Relaxed structures from a DFT study of C on O's site next to Mo on In's site in In2O3 (Ia-3)

They can include metastable forms, forms that only their symmetry keeps from distorting, and reference structures, such as a clean host or a free molecule. Many lattices were held, and may come from another functional. Learned potentials proposed many of the starting structures, and made any amorphous part.

A supercell with the defect (1 C, 31 In, 1 Mo and 47 O atoms, charge +3), relaxed in r2SCAN:
80
Lattice="0 10.157 0 0 0 -10.157 -10.157 0 0" pbc="T T T"
In -0.076 0.022 -10.156
In -5.035 0.013 -10.148
In -2.539 7.274 -10.132
In -7.629 8.311 -10.141
O -7.993 6.226 -9.622
O -3.776 3.817 -9.292
O -6.521 1.339 -9.195
O -1.476 8.84 -9.148
O -4.163 6.415 -8.861
O -0.976 1.477 -8.829
O -9.13 3.745 -8.813
O -1.244 6.069 -8.757
O -6.03 8.796 -8.798
O -3.728 1.017 -8.741
O -6.293 4.123 -8.7
O -8.878 9.125 -8.669
In -5.055 2.514 -7.938
In -0.117 7.69 -7.859
In -7.278 0.012 -7.561
In -2.222 0.06 -7.584
In -2.889 5.054 -7.639
In -7.873 4.979 -7.51
In -10.153 2.548 -7.279
In -5.08 7.616 -7.276
O -9.145 6.479 -6.578
O -8.831 0.966 -6.509
O -1.333 4.128 -6.544
O -3.757 9.195 -6.527
O -6.051 1.43 -6.411
O -4.087 3.652 -6.429
O -6.403 6.039 -6.426
O -1.009 8.77 -6.359
O -3.65 6.422 -6.088
O -1.417 1.364 -6.047
O -8.737 3.718 -6.015
O -6.503 8.798 -6.038
In -5.074 0.008 -5.088
In -0.02 0.022 -5.056
In -7.618 2.169 -5.068
In -2.532 2.888 -5.083
In -5.044 5.077 -5.062
In -0.031 5.083 -5.108
In -7.627 7.284 -5.07
In -2.557 7.964 -5.081
O -3.65 1.346 -4.119
O -6.477 3.707 -4.116
O -1.448 6.414 -4.111
O -8.754 8.801 -4.107
O -4.105 8.736 -3.766
O -9.188 1.424 -3.739
O -0.973 3.659 -3.745
O -8.836 6.035 -3.703
O -6.415 0.954 -3.637
O -3.741 4.124 -3.646
O -6.093 6.469 -3.585
O -1.344 9.185 -3.635
In -5.055 2.519 -2.892
In -0.028 7.613 -2.893
In -2.875 0.011 -2.561
In -7.318 4.977 -2.625
In -7.979 10.154 -2.578
In -2.221 5.065 -2.549
In -0.027 2.508 -2.223
In -5.013 7.649 -2.244
O -6.394 9.114 -1.467
O -1.369 0.984 -1.423
O -8.793 4.086 -1.423
O -3.952 5.951 -1.36
O -4.126 1.393 -1.349
O -5.961 3.703 -1.308
O -1.028 6.481 -1.335
O -9.225 8.737 -1.324
O -8.74 1.307 -0.963
O -1.447 3.73 -0.99
O -3.645 8.767 -0.975
In -2.581 2.228 -0.018
In -7.624 2.847 -0.006
In -0.048 5.002 -0.04
Mo -5.218 5.125 -0.002
C -6.812 6.003 -0.03

A supercell with the defect (1 C, 31 In, 1 Mo and 47 O atoms, charge +3), relaxed in HSE06:
80
Lattice="0 10.157 0 0 0 -10.157 -10.157 0 0" pbc="T T T"
Mo -5.202 5.12 -10.15
In -5.037 0.013 -10.144
In -2.541 7.273 -10.136
In -7.651 8.361 -10.132
O -7.917 6.283 -9.654
O -3.757 3.805 -9.273
O -6.53 1.341 -9.191
O -1.483 8.845 -9.145
O -4.153 6.408 -8.85
O -0.986 1.486 -8.829
O -9.125 3.772 -8.821
O -1.241 6.079 -8.766
O -6.041 8.805 -8.795
O -3.735 1.012 -8.738
O -6.291 4.119 -8.697
O -8.895 9.141 -8.66
In -5.053 2.514 -7.936
In -0.128 7.698 -7.855
In -7.278 0.02 -7.555
In -2.232 0.057 -7.583
In -2.89 5.051 -7.635
In -7.865 4.978 -7.502
In -10.156 2.551 -7.283
In -5.082 7.615 -7.274
O -9.142 6.479 -6.595
O -8.834 0.976 -6.506
O -1.331 4.123 -6.548
O -3.762 9.186 -6.52
O -6.054 1.425 -6.408
O -4.08 3.648 -6.424
O -6.403 6.043 -6.411
O -1.02 8.773 -6.357
O -1.42 1.361 -6.056
O -3.654 6.418 -6.084
O -8.737 3.717 -6.025
O -6.506 8.798 -6.041
In -5.077 0.003 -5.081
In -0.025 0.022 -5.057
In -7.619 2.165 -5.072
In -2.534 2.879 -5.083
In -5.04 5.072 -5.061
In -0.035 5.082 -5.115
In -7.628 7.287 -5.068
In -2.563 7.961 -5.075
O -3.653 1.34 -4.109
O -6.473 3.697 -4.122
O -1.446 6.414 -4.108
O -8.759 8.801 -4.1
O -0.979 3.658 -3.753
O -4.104 8.728 -3.757
O -9.186 1.422 -3.742
O -8.837 6.038 -3.721
O -6.418 0.957 -3.635
O -3.743 4.113 -3.648
O -6.101 6.458 -3.566
O -1.347 9.179 -3.635
In -5.054 2.517 -2.886
In -0.031 7.614 -2.893
In -7.327 4.955 -2.651
In -7.983 0.002 -2.58
In -2.877 0.005 -2.558
In -2.225 5.064 -2.556
In -0.032 2.508 -2.231
In -5.012 7.638 -2.231
O -6.402 9.104 -1.461
O -1.376 0.992 -1.426
O -8.798 4.094 -1.427
O -3.927 5.958 -1.355
O -4.127 1.387 -1.345
O -5.973 3.717 -1.316
O -1.025 6.476 -1.339
O -9.235 8.76 -1.326
O -8.746 1.319 -0.969
O -1.454 3.723 -1.006
O -3.65 8.77 -0.974
In -0.091 0.037 0
In -2.588 2.226 -0.018
In -7.622 2.856 -0.01
In -0.073 4.987 -0.048
C -6.754 6.007 -0.013

A supercell with the defect (1 C, 31 In, 1 Mo and 47 O atoms, charge +3), relaxed in PBEsol:
80
Lattice="0 10.157 0 0 0 -10.157 -10.157 0 0" pbc="T T T"
In -0.073 0.024 -10.153
In -5.037 0.014 -10.148
In -2.54 7.27 -10.126
In -7.628 8.306 -10.14
O -7.997 6.224 -9.629
O -3.789 3.821 -9.307
O -6.519 1.349 -9.19
O -1.475 8.84 -9.146
O -4.174 6.407 -8.868
O -0.983 1.476 -8.828
O -9.129 3.742 -8.812
O -1.249 6.07 -8.757
O -6.033 8.804 -8.796
O -3.73 1.02 -8.743
O -6.283 4.143 -8.704
O -8.879 9.129 -8.667
In -5.057 2.519 -7.94
In -0.118 7.693 -7.857
In -7.278 0.016 -7.56
In -2.223 0.06 -7.584
In -2.894 5.054 -7.641
In -7.873 4.982 -7.512
In -10.153 2.548 -7.279
In -5.083 7.613 -7.278
O -9.146 6.477 -6.577
O -8.83 0.972 -6.503
O -1.334 4.126 -6.544
O -3.757 9.189 -6.525
O -6.052 1.431 -6.41
O -4.084 3.655 -6.433
O -6.405 6.043 -6.422
O -1.015 8.776 -6.359
O -3.653 6.42 -6.09
O -1.413 1.364 -6.049
O -8.735 3.72 -6.018
O -6.502 8.798 -6.042
In -5.074 0.006 -5.089
In -0.02 0.023 -5.054
In -7.615 2.172 -5.064
In -2.529 2.888 -5.085
In -5.045 5.077 -5.06
In -0.027 5.083 -5.107
In -7.627 7.284 -5.068
In -2.559 7.963 -5.079
O -3.648 1.344 -4.118
O -6.474 3.711 -4.103
O -1.445 6.414 -4.109
O -8.757 8.801 -4.103
O -4.102 8.737 -3.76
O -9.184 1.423 -3.738
O -0.971 3.661 -3.745
O -3.738 4.118 -3.651
O -8.83 6.037 -3.7
O -6.414 0.955 -3.641
O -6.087 6.47 -3.588
O -1.343 9.178 -3.636
In -5.052 2.514 -2.894
In -0.026 7.61 -2.891
In -2.872 0.006 -2.561
In -7.304 4.991 -2.603
In -2.217 5.062 -2.552
In -7.979 10.155 -2.576
In -0.023 2.509 -2.221
In -5.017 7.647 -2.236
O -6.392 9.121 -1.465
O -1.367 0.985 -1.422
O -4.119 1.381 -1.353
O -8.787 4.086 -1.416
O -3.961 5.934 -1.367
O -5.947 3.69 -1.303
O -1.033 6.477 -1.335
O -9.224 8.741 -1.325
O -8.741 1.31 -0.965
O -1.444 3.726 -0.993
O -3.648 8.758 -0.972
In -2.581 2.224 -0.021
In -7.624 2.851 -0.006
In -0.049 5 -0.037
Mo -5.212 5.115 -0.018
C -6.82 5.992 -0.044

A supercell with the defect (1 C, 31 In, 1 Mo and 47 O atoms, charge +3), relaxed in RPBE:
80
Lattice="0 10.157 0 0 0 -10.157 -10.157 0 0" pbc="T T T"
In -0.069 0.017 -10.152
In -5.035 0.013 -10.15
In -2.542 7.268 -10.123
In -7.619 8.292 -10.145
O -8.037 6.207 -9.638
O -3.784 3.83 -9.316
O -6.525 1.339 -9.192
O -1.483 8.841 -9.15
O -4.184 6.422 -8.88
O -0.974 1.486 -8.835
O -9.131 3.728 -8.812
O -6.023 8.789 -8.803
O -3.729 1.015 -8.735
O -6.283 4.146 -8.693
O -1.245 6.061 -8.746
O -8.874 9.125 -8.663
In -5.055 2.517 -7.942
In -0.11 7.685 -7.866
In -7.276 0.014 -7.562
In -2.215 0.06 -7.584
In -2.896 5.051 -7.649
In -7.877 4.98 -7.511
In -10.15 2.547 -7.277
In -5.081 7.612 -7.277
O -1.328 4.132 -6.556
O -9.143 6.484 -6.569
O -8.834 0.967 -6.514
O -3.76 9.194 -6.54
O -6.049 1.444 -6.405
O -4.089 3.647 -6.428
O -6.399 6.041 -6.434
O -1.002 8.762 -6.357
O -3.639 6.414 -6.092
O -1.421 1.361 -6.043
O -8.729 3.725 -6.005
O -6.509 8.803 -6.037
In -5.072 0.008 -5.091
In -0.017 0.023 -5.054
In -7.614 2.174 -5.06
In -2.527 2.894 -5.084
In -5.045 5.08 -5.059
In -0.027 5.088 -5.105
In -7.627 7.282 -5.067
In -2.557 7.964 -5.083
O -3.636 1.34 -4.126
O -6.485 3.723 -4.098
O -1.457 6.409 -4.112
O -8.746 8.806 -4.109
O -4.106 8.725 -3.77
O -9.186 1.433 -3.74
O -0.966 3.655 -3.747
O -8.835 6.035 -3.68
O -6.407 0.95 -3.628
O -3.743 4.124 -3.639
O -6.086 6.484 -3.597
O -1.336 9.182 -3.627
In -5.052 2.515 -2.898
In -0.026 7.608 -2.891
In -2.873 0.006 -2.562
In -7.297 5.009 -2.583
In -7.98 10.152 -2.575
In -2.217 5.065 -2.547
In -0.023 2.509 -2.218
In -5.017 7.648 -2.235
O -6.386 9.124 -1.477
O -1.361 0.979 -1.43
O -4.123 1.392 -1.35
O -8.793 4.081 -1.428
O -3.973 5.926 -1.379
O -5.941 3.671 -1.288
O -1.031 6.489 -1.327
O -9.227 8.718 -1.317
O -8.728 1.296 -0.958
O -1.451 3.736 -0.984
O -3.636 8.764 -0.972
C -6.846 5.991 -0.063
In -2.579 2.225 -0.02
In -7.624 2.845 -0.006
In -0.039 5.008 -0.036
Mo -5.228 5.122 -0.022
